Relaxed surfaces of As2Se3 (C2/m)

Miller indices refer to the conventional cell with roughly a = 13.3 Å, b = 7.7 Å, c = 9.8 Å, beta = 90.3°. A slab's termination, or an adsorbate's site, needn't be the most stable one. Unless it was free, the lattice is the bulk crystal's, which may come from another functional.

A (001) slab (16 As and 24 Se atoms), relaxed in r2SCAN+D4:
40
Lattice="7.5542 0 0 -3.7771 6.7646 0 0 0 32.7045" pbc="T T F"
As 0 3.616 7.115
Se 0 1.362 7.94
Se 3.777 1.2 8.259
Se -1.903 4.456 8.407
Se 1.903 4.456 8.407
As 2.006 2.232 9.624
As 5.548 2.232 9.624
As 0 5.512 10.212
Se 3.777 3.302 11.257
Se 1.923 0.015 11.493
Se 5.631 0.015 11.493
Se 0 3.457 11.644
As 3.777 1.155 12.64
As -1.792 4.491 13.457
As 1.792 4.491 13.457
Se 1.836 2.364 14.733
Se 5.718 2.364 14.733
Se 0 5.65 14.759
Se 3.777 5.571 14.911
As 3.777 3.44 16.191
As 0 3.325 16.513
Se 0 1.194 17.794
Se 3.777 1.114 17.946
Se -1.941 4.401 17.971
Se 1.941 4.401 17.971
As 1.985 2.273 19.248
As 5.569 2.273 19.248
As 0 5.609 20.065
Se 3.777 3.308 21.06
Se -1.854 6.749 21.212
Se 1.854 6.749 21.212
Se 0 3.462 21.447
As 3.777 1.253 22.493
As -1.771 4.532 23.081
As 1.771 4.532 23.081
Se 1.874 2.309 24.298
Se 5.68 2.309 24.298
Se 0 5.564 24.446
Se 3.777 5.403 24.765
As 3.777 3.149 25.59
